Relaxed point defects in Sr4Ir6O19 (I23)

Each is one defect in a periodic cell, named by the atoms that it adds and removes. Nearby atoms may have rearranged, and its site needn't be the most stable one. Unless it was free, the lattice is the bulk crystal's, which may come from another functional.

One Sr vacancy (Ir12O38Sr7), relaxed in r2SCAN:
57
Lattice="0 0 -9.2734 0 9.2734 0 9.2734 0 0" pbc="T T T"
O 5.916 0.014 -9.259
Ir 4.627 3.133 -9.271
Ir 1.495 4.608 -9.268
O 0.014 5.916 -9.259
Ir 4.648 6.119 -9.271
O 2.717 6.102 -9.218
O 4.658 4.632 -7.957
Sr 7.879 7.924 -7.868
Ir 4.608 0.006 -7.778
O 4.643 1.922 -7.798
O 4.693 7.343 -7.79
O 1.475 4.643 -7.352
O 7.789 4.641 -7.364
O 6.102 0.055 -6.556
O 3.225 9.209 -6.518
Ir 0.003 4.627 -6.14
O 9.262 6.534 -6.082
O 9.209 2.755 -6.048
Sr 6.013 3.252 -5.997
Sr 3.276 6.013 -6.021
O 9.213 9.257 -5.905
Ir 0.006 1.495 -4.665
Ir 3.133 0.003 -4.646
Ir 6.119 0.002 -4.626
O 4.632 1.317 -4.616
O 1.922 1.475 -4.63
O 7.343 1.484 -4.58
O 4.639 4.639 -4.634
O 7.955 4.65 -4.631
O 1.317 4.658 -4.642
O 1.909 7.789 -4.632
O 7.337 7.796 -4.643
Ir 9.262 7.783 -4.628
O 4.643 7.955 -4.624
O 0.014 0.014 -3.357
Sr 3.252 3.276 -3.26
Sr 6.017 6.017 -3.256
O 0.055 2.717 -3.171
Ir 0.002 4.648 -3.154
O 9.253 6.57 -3.136
O 3.192 9.262 -2.739
O 6.137 9.253 -2.703
O 7.796 4.63 -1.936
O 1.484 4.693 -1.931
O 4.641 1.909 -1.485
O 4.63 7.337 -1.478
Ir 4.645 9.262 -1.491
Sr 7.924 1.405 -1.394
O 4.65 4.643 -1.318
Sr 1.405 7.879 -1.35
O 9.036 9.036 -0.238
O 2.755 3.225 -0.064
O 9.257 3.369 -0.061
O 6.534 3.192 -0.012
Ir 7.783 4.645 -0.012
O 6.57 6.137 -0.021
O 3.369 9.213 -0.017
